Relaxed crystal structures

TiFe5Al2 (I41/amd), relaxed in r2SCAN:
{"group": "I4_1/amd", "origin": 1, "cell": {"a": 5.727, "c": 12.467}, "sites": [["Ti", "4a", 0, 0, 0], ["Fe", "4b", 0, 0, 0.5], ["Al", "8e", 0, 0, 0.2385], ["Fe", "16f", 0.2755, 0.25, 0.125]]}

Ti3Fe9Si4 (Pm-3m), relaxed in r2SCAN:
{"group": "Pm-3m", "cell": {"a": 5.618}, "sites": [["Fe", "1a", 0, 0, 0], ["Ti", "3c", 0, 0.5, 0.5], ["Si", "1b", 0.5, 0.5, 0.5], ["Si", "3d", 0.5, 0, 0], ["Fe", "8g", 0.247, 0.247, 0.247]]}

Ti3Fe9Si4 (Pm-3m), relaxed in PBE:
{"group": "Pm-3m", "cell": {"a": 5.663}, "sites": [["Fe", "1a", 0, 0, 0], ["Ti", "3c", 0, 0.5, 0.5], ["Si", "1b", 0.5, 0.5, 0.5], ["Si", "3d", 0.5, 0, 0], ["Fe", "8g", 0.2465, 0.2465, 0.2465]]}

TiCoRuGe (F-43m), relaxed in r2SCAN:
{"group": "F-43m", "cell": {"a": 5.949}, "sites": [["Ti", "4a", 0, 0, 0], ["Ru", "4c", 0.25, 0.25, 0.25], ["Co", "4d", 0.75, 0.75, 0.75], ["Ge", "4b", 0.5, 0.5, 0.5]]}

TiFeRu4Al2 (I41/amd), relaxed in r2SCAN:
{"group": "I4_1/amd", "origin": 1, "cell": {"a": 5.982, "c": 11.996}, "sites": [["Ti", "4a", 0, 0, 0], ["Fe", "4b", 0, 0, 0.5], ["Al", "8e", 0, 0, 0.2475], ["Ru", "16f", 0.2577, 0.25, 0.125]]}

Sc2TiFeRu4 (I41/amd), relaxed in r2SCAN:
{"group": "I4_1/amd", "origin": 1, "cell": {"a": 6.205, "c": 12.391}, "sites": [["Ti", "4a", 0, 0, 0], ["Fe", "4b", 0, 0, 0.5], ["Sc", "8e", 0, 0, 0.2536], ["Ru", "16f", 0.2485, 0.25, 0.125]]}

ScTi2MnRu4 (I41/amd), relaxed in r2SCAN:
{"group": "I4_1/amd", "origin": 1, "cell": {"a": 6.166, "c": 12.289}, "sites": [["Sc", "4a", 0, 0, 0], ["Mn", "4b", 0, 0, 0.5], ["Ti", "8e", 0, 0, 0.2553], ["Ru", "16f", 0.2547, 0.25, 0.125]]}

Ti3Fe5Co4Al4 (P-43m), relaxed in r2SCAN:
{"group": "P-43m", "cell": {"a": 5.732}, "sites": [["Fe", "1a", 0, 0, 0], ["Ti", "3c", 0, 0.5, 0.5], ["Al", "1b", 0.5, 0.5, 0.5], ["Al", "3d", 0.5, 0, 0], ["Fe", "4e", 0.2452, 0.2452, 0.2452], ["Co", "4e", 0.752, 0.752, 0.752]]}

TiTc2Mn (Fm-3m), relaxed in r2SCAN:
{"group": "Fm-3m", "cell": {"a": 6.084}, "sites": [["Ti", "4a", 0, 0, 0], ["Mn", "4b", 0.5, 0.5, 0.5], ["Tc", "8c", 0.25, 0.25, 0.25]]}

Ti3Fe9Si4 (I4/mmm), relaxed in r2SCAN:
{"group": "I4/mmm", "cell": {"a": 5.616, "c": 11.25}, "sites": [["Fe", "2a", 0, 0, 0], ["Ti", "2b", 0, 0, 0.5], ["Ti", "4d", 0, 0.5, 0.25], ["Si", "4c", 0, 0.5, 0], ["Si", "4e", 0, 0, 0.2519], ["Fe", "16m", 0.2467, 0.2467, 0.1236]]}

Sc2Ti2Mn3Fe5 (P-6m2), relaxed in r2SCAN:
{"group": "P-6m2", "cell": {"a": 4.977, "c": 8.102}, "sites": [["Ti", "2h", "1/3", "2/3", 0.1776], ["Sc", "2i", "2/3", "1/3", 0.3021], ["Fe", "2g", 0, 0, 0.2456], ["Fe", "3j", 0.8324, 0.1676, 0], ["Mn", "3k", 0.1697, 0.8303, 0.5]]}

Ti2FeCo (Fm-3m), relaxed in r2SCAN:
{"group": "Fm-3m", "cell": {"a": 5.962}, "sites": [["Fe", "4a", 0, 0, 0], ["Co", "4b", 0.5, 0.5, 0.5], ["Ti", "8c", 0.25, 0.25, 0.25]]}

Ti3Fe9Si4 (R-3m), relaxed in r2SCAN:
{"group": "R-3m", "cell": {"a": 3.974, "c": 38.99}, "sites": [["Fe", "3a", 0, 0, 0], ["Fe", "6c", 0, 0, 0.0617], ["Si", "6c", 0, 0, 0.1247], ["Fe", "6c", 0, 0, 0.1876], ["Ti", "6c", 0, 0, 0.2504], ["Fe", "6c", 0, 0, 0.3127], ["Si", "6c", 0, 0, 0.3742], ["Fe", "6c", 0, 0, 0.4372], ["Ti", "3b", 0, 0, 0.5]]}

Ti3Fe9Si4 (P4/mmm), relaxed in r2SCAN:
{"group": "P4/mmm", "cell": {"a": 3.974, "c": 11.233}, "sites": [["Fe", "1a", 0, 0, 0], ["Si", "1c", 0.5, 0.5, 0], ["Fe", "4i", 0, 0.5, 0.1217], ["Si", "2g", 0, 0, 0.2472], ["Ti", "2h", 0.5, 0.5, 0.2483], ["Fe", "4i", 0, 0.5, 0.3741], ["Ti", "1b", 0, 0, 0.5], ["Si", "1d", 0.5, 0.5, 0.5]]}
